Relaxed structures from a DFT study of the fcc Rh(111) / 4 atomic planes of hcp Ti(0001) / fcc Rh(111) junction

They can include metastable forms and reference structures, such as a clean host or a free molecule. Learned potentials proposed many of the starting structures, and made any amorphous part.

The stack (Rh160Ti52), relaxed in r2SCAN under constraints:
212
Lattice="10.6948 0 0 -5.3474 9.262 0 0 0 42" pbc="T T F"
Rh 0 1.544 6.5
Rh 2.674 1.544 6.5
Rh 5.347 1.544 6.5
Rh 8.021 1.544 6.5
Rh -1.337 3.859 6.5
Rh 1.337 3.859 6.5
Rh 4.011 3.859 6.5
Rh 6.684 3.859 6.5
Rh -2.674 6.175 6.5
Rh 0 6.175 6.5
Rh 2.674 6.175 6.5
Rh 5.347 6.175 6.5
Rh -4.011 8.49 6.5
Rh -1.337 8.49 6.5
Rh 1.337 8.49 6.5
Rh 4.011 8.49 6.5
Rh 1.337 0.772 8.7
Rh 4.011 0.772 8.7
Rh 6.684 0.772 8.7
Rh 9.358 0.772 8.7
Rh 0 3.087 8.7
Rh 2.674 3.087 8.7
Rh 5.347 3.087 8.7
Rh 8.021 3.087 8.7
Rh -1.337 5.403 8.7
Rh 1.337 5.403 8.7
Rh 4.011 5.403 8.7
Rh 6.684 5.403 8.7
Rh -2.674 7.718 8.7
Rh 0 7.718 8.7
Rh 2.674 7.718 8.7
Rh 5.347 7.718 8.7
Rh 0.007 0.009 10.866
Rh 2.68 0.002 10.876
Rh 8.02 0 10.855
Rh 1.337 2.318 10.88
Rh 4.003 2.315 10.879
Rh 6.67 2.318 10.864
Rh 9.351 2.318 10.865
Rh -0.003 4.621 10.876
Rh 2.673 4.629 10.879
Rh 5.338 4.637 10.876
Rh 8.012 4.63 10.871
Rh -1.336 6.938 10.87
Rh 1.339 6.934 10.864
Rh -4.008 6.952 10.871
Rh 4.014 6.952 10.865
Rh -0.002 9.254 10.862
Rh 7.987 1.555 13.033
Rh 1.342 8.459 13.029
Rh 4.035 8.517 13.036
Rh 2.673 1.538 13.097
Rh 5.328 1.529 13.058
Rh -0.006 1.563 13.069
Rh -1.371 3.859 13.078
Rh 1.334 3.861 13.094
Rh 4.01 3.865 13.096
Rh 6.658 3.877 13.064
Rh -0.006 6.146 13.066
Rh -2.677 6.172 13.066
Rh 2.694 6.176 13.064
Rh 5.362 6.203 13.076
Rh -3.987 8.496 13.07
Rh -1.324 8.458 13.075
Rh 6.652 0.709 15.223
Rh 2.745 7.739 15.243
Rh 9.314 0.846 15.266
Rh 7.92 3.075 15.335
Rh 0.065 7.642 15.338
Rh 5.382 7.807 15.347
Rh 3.988 0.724 15.384
Rh 1.305 0.839 15.377
Rh 5.293 3.02 15.366
Rh -0.01 3.13 15.389
Rh 2.67 3.08 15.441
Rh -1.355 5.365 15.365
Rh 1.421 5.396 15.365
Rh 4.049 5.407 15.387
Rh 6.663 5.432 15.367
Rh -2.634 7.706 15.368
Ti 9.752 0.293 17.444
Ti 6.86 1.237 17.437
Ti -1.743 3.231 17.434
Ti 6.002 4.032 17.425
Ti 0.172 5.376 17.418
Ti -2.658 6.116 17.437
Ti 5.114 6.758 17.444
Ti 2.151 7.503 17.436
Ti -3.445 8.934 17.426
Ti 3.951 1.909 17.485
Ti 1.085 2.496 17.489
Ti 3.037 4.669 17.483
Ti -0.642 8.337 17.451
Ti 5.187 0.653 19.727
Ti 2.3 1.34 19.713
Ti -0.614 2.04 19.713
Ti 7.211 2.818 19.74
Ti 4.351 3.523 19.717
Ti 1.431 4.206 19.708
Ti -1.428 4.909 19.72
Ti 6.391 5.641 19.733
Ti 3.503 6.368 19.709
Ti 0.598 7.031 19.733
Ti -2.237 7.771 19.732
Ti 5.605 8.47 19.739
Ti 2.683 9.191 19.703
Ti 3.889 1.846 22.05
Ti 1.025 2.527 22.04
Ti -1.799 3.288 22.047
Ti 3.118 4.671 22.042
Ti 2.282 7.487 22.039
Ti 9.657 0.388 22.065
Ti 6.811 1.121 22.089
Ti 6.005 3.955 22.083
Ti 0.215 5.413 22.05
Ti -2.634 6.113 22.09
Ti 5.153 6.791 22.084
Ti -0.598 8.273 22.076
Ti -3.497 8.964 22.086
Ti 5.07 0.758 24.346
Ti -0.58 1.968 24.324
Ti 7.36 2.811 24.349
Ti 4.413 3.55 24.336
Ti 1.455 4.198 24.285
Ti 6.465 5.647 24.341
Ti 0.533 7.094 24.341
Ti -2.298 7.825 24.337
Ti 5.545 8.399 24.339
Ti 2.647 9.051 24.343
Ti 2.217 1.384 24.354
Ti -1.37 4.959 24.367
Ti 3.513 6.262 24.356
Rh 2.838 0.252 26.407
Rh 0.135 0.393 26.409
Rh 4.055 2.557 26.438
Rh -1.276 2.703 26.437
Rh 1.422 2.658 26.398
Rh -2.665 4.911 26.414
Rh 0.133 4.937 26.404
Rh 2.758 4.917 26.397
Rh 5.363 4.943 26.408
Rh -1.195 7.181 26.41
Rh 1.529 7.247 26.446
Rh -3.908 7.262 26.386
Rh 4.134 7.352 26.413
Rh 5.508 0.24 26.529
Rh 8.14 0.395 26.541
Rh 6.69 2.596 26.524
Rh 4.113 1.048 28.722
Rh 1.454 1.07 28.697
Rh 9.48 1.105 28.728
Rh 0.09 3.407 28.696
Rh 2.765 3.389 28.695
Rh 5.411 3.409 28.724
Rh 8.083 3.406 28.724
Rh -1.262 5.699 28.7
Rh 1.443 5.713 28.697
Rh 4.108 5.737 28.698
Rh 6.761 5.721 28.703
Rh -2.573 8.005 28.704
Rh 0.101 7.991 28.728
Rh 5.463 8.043 28.704
Rh 2.794 8.051 28.727
Rh 6.777 1.08 28.761
Rh 2.773 1.848 30.907
Rh 5.437 1.85 30.92
Rh 0.104 1.858 30.907
Rh 8.116 1.857 30.921
Rh -1.246 4.165 30.909
Rh 1.432 4.167 30.903
Rh 4.096 4.172 30.906
Rh 6.767 4.17 30.913
Rh -2.581 6.476 30.908
Rh 0.096 6.471 30.908
Rh 2.77 6.488 30.909
Rh 5.44 6.489 30.908
Rh -3.908 8.799 30.908
Rh -1.237 8.786 30.914
Rh 1.437 8.794 30.921
Rh 4.115 8.808 30.914
Rh 0.098 0.308 33.08
Rh 2.771 0.308 33.08
Rh 5.445 0.308 33.08
Rh 8.119 0.308 33.08
Rh -1.239 2.623 33.08
Rh 1.434 2.623 33.08
Rh 4.108 2.623 33.08
Rh 6.782 2.623 33.08
Rh -2.576 4.939 33.08
Rh 0.098 4.939 33.08
Rh 2.771 4.939 33.08
Rh 5.445 4.939 33.08
Rh -3.913 7.254 33.08
Rh -1.239 7.254 33.08
Rh 1.434 7.254 33.08
Rh 4.108 7.254 33.08
Rh 1.434 1.079 35.281
Rh 4.108 1.079 35.281
Rh 6.782 1.079 35.281
Rh 9.455 1.079 35.281
Rh 0.098 3.395 35.281
Rh 2.771 3.395 35.281
Rh 5.445 3.395 35.281
Rh 8.119 3.395 35.281
Rh -1.239 5.71 35.281
Rh 1.434 5.71 35.281
Rh 4.108 5.71 35.281
Rh 6.782 5.71 35.281
Rh -2.576 8.026 35.281
Rh 0.098 8.026 35.281
Rh 2.771 8.026 35.281
Rh 5.445 8.026 35.281

The stack (Rh160Ti52), relaxed in r2SCAN under constraints:
212
Lattice="10.6948 0 0 -5.3474 9.262 0 0 0 42" pbc="T T F"
Rh 0 1.544 6.5
Rh 2.674 1.544 6.5
Rh 5.347 1.544 6.5
Rh 8.021 1.544 6.5
Rh -1.337 3.859 6.5
Rh 1.337 3.859 6.5
Rh 4.011 3.859 6.5
Rh 6.684 3.859 6.5
Rh -2.674 6.175 6.5
Rh 0 6.175 6.5
Rh 2.674 6.175 6.5
Rh 5.347 6.175 6.5
Rh -4.011 8.49 6.5
Rh -1.337 8.49 6.5
Rh 1.337 8.49 6.5
Rh 4.011 8.49 6.5
Rh 1.337 0.772 8.7
Rh 4.011 0.772 8.7
Rh 6.684 0.772 8.7
Rh 9.358 0.772 8.7
Rh 0 3.087 8.7
Rh 2.674 3.087 8.7
Rh 5.347 3.087 8.7
Rh 8.021 3.087 8.7
Rh -1.337 5.403 8.7
Rh 1.337 5.403 8.7
Rh 4.011 5.403 8.7
Rh 6.684 5.403 8.7
Rh -2.674 7.718 8.7
Rh 0 7.718 8.7
Rh 2.674 7.718 8.7
Rh 5.347 7.718 8.7
Rh 0 0.007 10.86
Rh 2.681 0.007 10.874
Rh 1.331 2.314 10.873
Rh 4.008 2.316 10.878
Rh 6.672 2.321 10.874
Rh 9.343 2.319 10.868
Rh -0.005 4.624 10.873
Rh 2.673 4.621 10.874
Rh 5.346 4.638 10.873
Rh 8.015 4.637 10.873
Rh -1.332 6.946 10.873
Rh 1.339 6.934 10.866
Rh 4.014 6.944 10.861
Rh -4.004 6.957 10.868
Rh 0.002 9.259 10.871
Rh 2.667 9.261 10.859
Rh 4.011 8.495 13.02
Rh 5.34 1.537 13.085
Rh -0.034 1.556 13.059
Rh 2.668 1.555 13.084
Rh 7.985 1.558 13.053
Rh 1.316 3.849 13.084
Rh -1.359 3.869 13.078
Rh 4.02 3.863 13.086
Rh 6.681 3.886 13.083
Rh 2.68 6.142 13.053
Rh -2.657 6.189 13.078
Rh 0.001 6.152 13.075
Rh 5.371 6.202 13.06
Rh -3.984 8.514 13.057
Rh -1.317 8.479 13.082
Rh 1.343 8.459 13.052
Rh 2.741 7.663 15.234
Rh 6.631 0.7 15.337
Rh 9.27 0.756 15.252
Rh 1.304 0.859 15.34
Rh 4.098 5.4 15.346
Rh 5.373 7.816 15.263
Rh 3.997 0.801 15.38
Rh -0.083 3.063 15.375
Rh 2.707 3.086 15.384
Rh 5.328 3.063 15.382
Rh 7.935 3.089 15.371
Rh 1.392 5.335 15.371
Rh -1.335 5.401 15.394
Rh 6.704 5.497 15.372
Rh 0.073 7.653 15.363
Rh -2.627 7.792 15.374
Ti 1.972 0.046 17.438
Ti 9.925 0.881 17.439
Ti 6.989 1.643 17.449
Ti 1.204 3.037 17.431
Ti -1.658 3.727 17.442
Ti 6.085 4.354 17.424
Ti 0.259 5.907 17.438
Ti -2.587 6.49 17.443
Ti 5.206 7.131 17.44
Ti 2.276 8.093 17.426
Ti -0.573 8.733 17.415
Ti 4.025 2.286 17.498
Ti 3.107 5.161 17.456
Ti 3.586 0.611 19.732
Ti 0.763 1.359 19.744
Ti 8.575 2.035 19.718
Ti 5.689 2.751 19.744
Ti 2.788 3.49 19.747
Ti -0.067 4.196 19.698
Ti 7.721 4.874 19.692
Ti 4.851 5.569 19.739
Ti 1.966 6.349 19.699
Ti -0.932 7.053 19.689
Ti -3.827 7.738 19.701
Ti 4.015 8.464 19.691
Ti 1.096 9.196 19.727
Ti 2.005 0.133 22.048
Ti -1.745 3.757 22.042
Ti 0.317 5.832 22.033
Ti -2.586 6.576 22.03
Ti 2.338 7.963 22.029
Ti -0.487 8.712 22.041
Ti 9.783 0.858 22.086
Ti 6.928 1.587 22.073
Ti 4.041 2.273 22.086
Ti 1.135 2.97 22.078
Ti 6.079 4.449 22.083
Ti 3.17 5.131 22.082
Ti 5.225 7.29 22.062
Ti 6.469 0.01 24.33
Ti 8.592 2.191 24.34
Ti 5.691 2.841 24.335
Ti 2.842 3.416 24.335
Ti 0.005 4.153 24.329
Ti 4.765 5.598 24.336
Ti -0.922 7.037 24.277
Ti -3.881 7.688 24.327
Ti 3.872 8.429 24.335
Ti 3.673 0.597 24.359
Ti 0.818 1.222 24.35
Ti 7.72 4.977 24.35
Ti 1.902 6.284 24.351
Rh 5.744 1.575 26.406
Rh 3.041 1.715 26.408
Rh 7.097 3.875 26.407
Rh -0.993 3.979 26.438
Rh 1.726 4.044 26.404
Rh 4.443 3.966 26.382
Rh -2.222 6.31 26.393
Rh 0.403 6.29 26.394
Rh 3.198 6.314 26.404
Rh 5.867 6.284 26.402
Rh 1.811 8.521 26.435
Rh -0.888 8.57 26.397
Rh -3.52 8.669 26.434
Rh 8.435 1.568 26.534
Rh 0.372 1.721 26.531
Rh 4.538 8.627 26.515
Rh 1.768 0.914 28.72
Rh 4.428 0.893 28.694
Rh 7.097 0.858 28.724
Rh 0.434 3.233 28.724
Rh 3.109 3.22 28.7
Rh 5.767 3.183 28.7
Rh 8.435 3.174 28.721
Rh -0.908 5.512 28.691
Rh 1.796 5.526 28.694
Rh 4.469 5.504 28.698
Rh 7.123 5.488 28.693
Rh -2.23 7.836 28.691
Rh 0.445 7.818 28.692
Rh 3.147 7.818 28.718
Rh 5.819 7.816 28.718
Rh 9.798 0.881 28.756
Rh 0.445 0.112 30.916
Rh 3.11 0.113 30.904
Rh 5.779 0.104 30.903
Rh 8.46 0.105 30.917
Rh -0.902 2.43 30.916
Rh 1.773 2.438 30.91
Rh 4.443 2.425 30.904
Rh 7.115 2.416 30.91
Rh -2.235 4.736 30.904
Rh 3.116 4.748 30.904
Rh 5.79 4.735 30.903
Rh 0.439 4.753 30.903
Rh -3.561 7.052 30.901
Rh -0.897 7.057 30.899
Rh 1.782 7.059 30.904
Rh 4.463 7.054 30.908
Rh 0.438 1.653 33.076
Rh 3.112 1.653 33.076
Rh 5.786 1.653 33.076
Rh 8.459 1.653 33.076
Rh -0.899 3.969 33.076
Rh 1.775 3.969 33.076
Rh 4.449 3.969 33.076
Rh 7.123 3.969 33.076
Rh -2.235 6.284 33.076
Rh 0.438 6.284 33.076
Rh 3.112 6.284 33.076
Rh 5.786 6.284 33.076
Rh -3.572 8.6 33.076
Rh -0.899 8.6 33.076
Rh 1.775 8.6 33.076
Rh 4.449 8.6 33.076
Rh 1.775 0.881 35.276
Rh 4.449 0.881 35.276
Rh 7.123 0.881 35.276
Rh 9.796 0.881 35.276
Rh 0.438 3.197 35.276
Rh 3.112 3.197 35.276
Rh 5.786 3.197 35.276
Rh 8.459 3.197 35.276
Rh -0.899 5.512 35.276
Rh 1.775 5.512 35.276
Rh 4.449 5.512 35.276
Rh 7.123 5.512 35.276
Rh -2.235 7.828 35.276
Rh 0.438 7.828 35.276
Rh 3.112 7.828 35.276
Rh 5.786 7.828 35.276

The stack (Rh160Ti52), relaxed in r2SCAN under constraints:
212
Lattice="10.6948 0 0 -5.3474 9.262 0 0 0 42" pbc="T T F"
Rh 0 1.544 6.5
Rh 2.674 1.544 6.5
Rh 5.347 1.544 6.5
Rh 8.021 1.544 6.5
Rh -1.337 3.859 6.5
Rh 1.337 3.859 6.5
Rh 4.011 3.859 6.5
Rh 6.684 3.859 6.5
Rh -2.674 6.175 6.5
Rh 0 6.175 6.5
Rh 2.674 6.175 6.5
Rh 5.347 6.175 6.5
Rh -4.011 8.49 6.5
Rh -1.337 8.49 6.5
Rh 1.337 8.49 6.5
Rh 4.011 8.49 6.5
Rh 1.337 0.772 8.7
Rh 4.011 0.772 8.7
Rh 6.684 0.772 8.7
Rh 9.358 0.772 8.7
Rh 0 3.087 8.7
Rh 2.674 3.087 8.7
Rh 5.347 3.087 8.7
Rh 8.021 3.087 8.7
Rh -1.337 5.403 8.7
Rh 1.337 5.403 8.7
Rh 4.011 5.403 8.7
Rh 6.684 5.403 8.7
Rh -2.674 7.718 8.7
Rh 0 7.718 8.7
Rh 2.674 7.718 8.7
Rh 5.347 7.718 8.7
Rh 5.349 0.007 10.87
Rh 8.019 0.007 10.873
Rh -1.33 2.316 10.874
Rh 1.339 2.303 10.866
Rh 4.013 2.312 10.859
Rh 6.693 2.325 10.867
Rh -2.668 4.636 10.876
Rh 0 4.628 10.874
Rh 2.665 4.631 10.861
Rh 5.345 4.636 10.861
Rh -1.338 6.946 10.878
Rh 3.998 6.949 10.87
Rh 6.679 6.943 10.874
Rh 1.326 6.952 10.875
Rh -2.673 9.25 10.871
Rh 5.346 9.255 10.872
Rh 2.681 1.507 13.045
Rh 5.373 1.57 13.05
Rh 4.002 3.865 13.019
Rh 0.007 1.519 13.078
Rh 8.045 1.558 13.076
Rh -1.319 3.849 13.088
Rh 1.339 3.831 13.056
Rh 6.705 3.884 13.058
Rh -2.679 6.185 13.086
Rh -0.004 6.172 13.085
Rh 2.643 6.192 13.06
Rh 5.313 6.184 13.063
Rh -4.027 8.474 13.08
Rh -1.322 8.493 13.084
Rh 1.342 8.518 13.08
Rh 3.997 8.498 13.079
Rh 2.719 3.024 15.224
Rh 5.352 3.176 15.238
Rh 4.11 0.774 15.33
Rh 1.278 5.335 15.337
Rh 3.909 5.38 15.285
Rh 1.4 0.696 15.369
Rh 9.382 0.775 15.396
Rh 6.72 0.879 15.358
Rh 0.061 3.032 15.379
Rh 8.05 3.174 15.376
Rh -1.343 5.429 15.391
Rh 6.656 5.47 15.357
Rh -2.621 7.708 15.374
Rh 0 7.7 15.382
Rh 2.608 7.741 15.375
Rh 5.279 7.685 15.373
Ti 8.242 1.919 17.441
Ti 5.369 2.558 17.437
Ti 2.439 3.54 17.428
Ti -0.44 4.179 17.444
Ti 4.701 5.582 17.429
Ti 1.77 6.324 17.423
Ti -4.05 7.744 17.412
Ti 3.796 8.418 17.444
Ti 0.849 9.035 17.413
Ti 3.211 0.599 17.457
Ti 0.383 1.354 17.451
Ti 7.46 4.77 17.469
Ti -1.213 6.978 17.499
Ti 7.838 0.313 19.688
Ti 4.977 0.991 19.743
Ti 2.1 1.793 19.722
Ti -0.803 2.487 19.715
Ti 7.011 3.173 19.713
Ti 4.163 3.896 19.683
Ti 1.237 4.629 19.726
Ti 6.234 6.068 19.73
Ti 3.349 6.722 19.691
Ti 0.469 7.441 19.732
Ti -2.44 8.191 19.745
Ti 5.406 8.903 19.691
Ti -1.628 5.319 19.756
Ti 2.508 3.482 22.037
Ti 4.577 5.546 22.033
Ti 1.669 6.295 22.048
Ti -4.095 7.667 22.049
Ti 3.765 8.416 22.023
Ti 3.32 0.578 22.095
Ti 0.473 1.301 22.065
Ti 8.288 1.987 22.063
Ti 5.386 2.681 22.057
Ti -0.353 4.16 22.092
Ti 7.427 4.832 22.088
Ti -1.212 7.014 22.089
Ti 0.898 9.107 22.055
Ti 7.923 0.293 24.333
Ti 2.111 1.916 24.341
Ti -0.758 2.553 24.339
Ti 7.102 3.118 24.329
Ti 4.274 3.877 24.32
Ti -1.656 5.317 24.334
Ti 3.351 6.757 24.281
Ti 5.373 8.962 24.309
Ti 5.042 0.934 24.352
Ti 1.289 4.7 24.366
Ti 6.191 5.991 24.367
Ti 0.367 7.412 24.358
Ti -2.563 8.155 24.351
Rh -0.548 1.297 26.402
Rh 7.441 1.439 26.4
Rh 0.778 3.591 26.422
Rh -1.885 3.697 26.384
Rh 3.39 3.695 26.45
Rh 6.098 3.775 26.412
Rh -3.129 6.048 26.405
Rh -0.458 5.99 26.404
Rh 2.15 6.032 26.397
Rh 4.772 6.025 26.406
Rh -4.505 8.265 26.421
Rh 3.495 8.306 26.387
Rh 0.875 8.398 26.443
Rh 2.15 1.294 26.541
Rh -1.755 8.352 26.491
Rh 4.784 1.446 26.558
Rh 0.795 0.588 28.72
Rh 6.162 0.64 28.723
Rh 8.819 0.623 28.69
Rh -0.545 2.914 28.704
Rh 2.127 2.902 28.73
Rh 4.818 2.964 28.735
Rh 7.492 2.953 28.702
Rh -1.845 5.236 28.7
Rh 0.81 5.215 28.699
Rh 3.474 5.24 28.696
Rh 6.178 5.259 28.699
Rh -0.491 7.541 28.719
Rh 4.831 7.549 28.692
Rh -3.161 7.55 28.715
Rh 2.156 7.561 28.694
Rh 3.499 0.606 28.76
Rh 0.807 2.146 30.912
Rh 3.486 2.159 30.921
Rh 6.16 2.169 30.914
Rh 8.83 2.156 30.905
Rh -0.52 4.465 30.906
Rh 2.151 4.465 30.909
Rh 4.825 4.484 30.908
Rh 7.501 4.479 30.907
Rh -1.846 6.785 30.909
Rh 0.826 6.782 30.904
Rh 3.49 6.788 30.901
Rh 6.168 6.792 30.905
Rh -3.192 9.098 30.918
Rh -0.512 9.103 30.919
Rh 2.153 9.106 30.905
Rh 4.82 9.098 30.903
Rh -0.522 1.385 33.079
Rh 2.152 1.385 33.079
Rh 4.826 1.385 33.079
Rh 7.5 1.385 33.079
Rh -1.858 3.701 33.079
Rh 0.815 3.701 33.079
Rh 3.489 3.701 33.079
Rh 6.163 3.701 33.079
Rh -3.195 6.016 33.079
Rh -0.522 6.016 33.079
Rh 2.152 6.016 33.079
Rh 4.826 6.016 33.079
Rh -4.532 8.332 33.079
Rh -1.858 8.332 33.079
Rh 0.815 8.332 33.079
Rh 3.489 8.332 33.079
Rh 0.815 0.614 35.279
Rh 3.489 0.614 35.279
Rh 6.163 0.614 35.279
Rh 8.836 0.614 35.279
Rh -0.522 2.929 35.279
Rh 2.152 2.929 35.279
Rh 4.826 2.929 35.279
Rh 7.5 2.929 35.279
Rh -1.858 5.245 35.279
Rh 0.815 5.245 35.279
Rh 3.489 5.245 35.279
Rh 6.163 5.245 35.279
Rh -3.195 7.56 35.279
Rh -0.522 7.56 35.279
Rh 2.152 7.56 35.279
Rh 4.826 7.56 35.279

The stack (Rh158Ti52), relaxed in r2SCAN under constraints:
210
Lattice="10.6948 0 0 -5.3474 9.262 0 0 0 42" pbc="T T F"
Rh 0 1.544 6.5
Rh 2.674 1.544 6.5
Rh 5.347 1.544 6.5
Rh 8.021 1.544 6.5
Rh -1.337 3.859 6.5
Rh 1.337 3.859 6.5
Rh 4.011 3.859 6.5
Rh 6.684 3.859 6.5
Rh -2.674 6.175 6.5
Rh 0 6.175 6.5
Rh 2.674 6.175 6.5
Rh 5.347 6.175 6.5
Rh -4.011 8.49 6.5
Rh -1.337 8.49 6.5
Rh 1.337 8.49 6.5
Rh 4.011 8.49 6.5
Rh 1.337 0.772 8.7
Rh 4.011 0.772 8.7
Rh 6.684 0.772 8.7
Rh 9.358 0.772 8.7
Rh 0 3.087 8.7
Rh 2.674 3.087 8.7
Rh 5.347 3.087 8.7
Rh 8.021 3.087 8.7
Rh -1.337 5.403 8.7
Rh 1.337 5.403 8.7
Rh 4.011 5.403 8.7
Rh 6.684 5.403 8.7
Rh -2.674 7.718 8.7
Rh 0 7.718 8.7
Rh 2.674 7.718 8.7
Rh 5.347 7.718 8.7
Rh 9.357 2.315 10.828
Rh 2.676 0.005 10.886
Rh 1.342 2.318 10.865
Rh 4.014 2.315 10.879
Rh 6.68 2.316 10.868
Rh 0 4.632 10.869
Rh 2.67 4.627 10.876
Rh 5.35 4.631 10.873
Rh 8.014 4.635 10.864
Rh -1.346 6.947 10.886
Rh 1.331 6.941 10.88
Rh -4.015 6.952 10.88
Rh 4.005 6.95 10.875
Rh 0 9.255 10.886
Rh 2.671 9.256 10.865
Rh 5.345 9.259 10.869
Rh 0.01 1.544 12.991
Rh 8.014 1.538 12.991
Rh -1.344 3.868 12.991
Rh 5.358 1.532 13.085
Rh 2.681 1.552 13.109
Rh 1.322 3.844 13.101
Rh 4.033 3.854 13.073
Rh 6.702 3.856 13.096
Rh -2.684 6.178 13.109
Rh -0.018 6.171 13.087
Rh 2.655 6.157 13.075
Rh 5.338 6.2 13.074
Rh -4.007 8.508 13.087
Rh -1.337 8.491 13.12
Rh 1.339 8.482 13.109
Rh 4.002 8.511 13.1
Rh -1.327 2.31 15.144
Rh 6.974 0.774 15.346
Rh 1.201 1.012 15.347
Rh 5.509 3.023 15.32
Rh -1.474 5.155 15.344
Rh 1.207 5.3 15.327
Rh 4.011 5.403 15.298
Rh 6.583 5.412 15.346
Rh 5.324 7.888 15.325
Rh 4.045 0.782 15.405
Rh 2.735 3.172 15.353
Rh 2.718 7.625 15.354
Rh -2.697 7.744 15.404
Rh -0.005 7.687 15.407
Ti 9.101 0.483 16.674
Ti 0.384 2.999 16.676
Ti 7.904 3.455 16.663
Ti 5.9 1.363 17.384
Ti 3.078 2.001 17.404
Ti 5.091 4.161 17.378
Ti 2.396 5.085 17.39
Ti -0.426 5.782 17.386
Ti -3.269 6.29 17.394
Ti 4.548 6.956 17.382
Ti 1.538 7.91 17.407
Ti -4.132 9.058 17.395
Ti -1.334 8.487 17.455
Ti -0.111 1.172 19.472
Ti 7.764 1.812 19.468
Ti 1.85 3.304 19.543
Ti -0.969 3.943 19.465
Ti 6.901 4.577 19.539
Ti 3.274 8.301 19.566
Ti 2.788 0.413 19.674
Ti 4.773 2.568 19.659
Ti 4.016 5.397 19.672
Ti 1.162 6.168 19.677
Ti -1.755 6.824 19.668
Ti 6.094 7.468 19.66
Ti 0.315 8.958 19.678
Ti 8.941 0.652 21.839
Ti 0.279 2.78 21.84
Ti 8.13 3.48 21.819
Ti 6.089 1.419 21.899
Ti 3.174 2.119 21.946
Ti -0.541 5.577 21.909
Ti -3.379 6.315 21.939
Ti -4.228 9.188 21.921
Ti 5.279 4.25 21.951
Ti 2.357 4.905 21.955
Ti 4.424 7.062 21.95
Ti 1.579 7.789 21.975
Ti -1.303 8.478 21.966
Ti -0.054 1.067 24.135
Ti 2.79 0.459 24.16
Ti 7.794 1.831 24.171
Ti 4.825 2.591 24.228
Ti 1.866 3.237 24.16
Ti -0.966 3.949 24.203
Ti 6.913 4.667 24.223
Ti 3.936 5.32 24.229
Ti 1.006 6.12 24.216
Ti -1.76 6.9 24.225
Ti 6.119 7.477 24.229
Ti 3.287 8.182 24.225
Ti 0.354 9.094 24.211
Rh 1.561 1.529 26.203
Rh 9.545 1.552 26.239
Rh 4.192 1.46 26.274
Rh 6.815 1.507 26.293
Rh 0.294 3.826 26.272
Rh 2.942 3.83 26.266
Rh 8.22 3.808 26.274
Rh 5.553 3.879 26.287
Rh -1.056 6.075 26.312
Rh 6.943 6.164 26.286
Rh 4.269 6.251 26.33
Rh -2.477 8.445 26.264
Rh 5.534 8.552 26.281
Rh 1.638 6.151 26.41
Rh 0.192 8.394 26.387
Rh 2.847 8.515 26.443
Rh 0.209 2.293 28.547
Rh 2.894 2.295 28.554
Rh 5.549 2.31 28.577
Rh 8.208 2.293 28.571
Rh -1.124 4.58 28.585
Rh 1.572 4.599 28.587
Rh 4.248 4.636 28.577
Rh 6.906 4.61 28.583
Rh -2.438 6.897 28.575
Rh 0.225 6.888 28.618
Rh 2.915 6.943 28.627
Rh 5.595 6.938 28.59
Rh -3.79 9.239 28.556
Rh -1.13 9.223 28.581
Rh 1.521 9.249 28.62
Rh 4.222 9.261 28.594
Rh 2.889 0.749 30.771
Rh 0.22 0.752 30.773
Rh 5.553 0.752 30.786
Rh 8.232 0.752 30.788
Rh -1.12 3.055 30.775
Rh 1.557 3.059 30.771
Rh 4.223 3.069 30.774
Rh 6.895 3.065 30.778
Rh -2.452 5.373 30.78
Rh 0.222 5.366 30.787
Rh 2.897 5.381 30.789
Rh 5.57 5.386 30.781
Rh -3.784 7.7 30.777
Rh -1.117 7.688 30.787
Rh 1.554 7.694 30.798
Rh 4.237 7.704 30.791
Rh 1.557 1.521 32.952
Rh 4.231 1.521 32.952
Rh 6.905 1.521 32.952
Rh 9.578 1.521 32.952
Rh 0.22 3.836 32.952
Rh 2.894 3.836 32.952
Rh 5.568 3.836 32.952
Rh 8.242 3.836 32.952
Rh -1.116 6.152 32.952
Rh 1.557 6.152 32.952
Rh 4.231 6.152 32.952
Rh 6.905 6.152 32.952
Rh -2.453 8.467 32.952
Rh 0.22 8.467 32.952
Rh 2.894 8.467 32.952
Rh 5.568 8.467 32.952
Rh 0.22 2.292 35.152
Rh 2.894 2.292 35.152
Rh 5.568 2.292 35.152
Rh 8.242 2.292 35.152
Rh -1.116 4.608 35.152
Rh 1.557 4.608 35.152
Rh 4.231 4.608 35.152
Rh 6.905 4.608 35.152
Rh -2.453 6.923 35.152
Rh 0.22 6.923 35.152
Rh 2.894 6.923 35.152
Rh 5.568 6.923 35.152
Rh -3.79 9.239 35.152
Rh -1.116 9.239 35.152
Rh 1.557 9.239 35.152
Rh 4.231 9.239 35.152
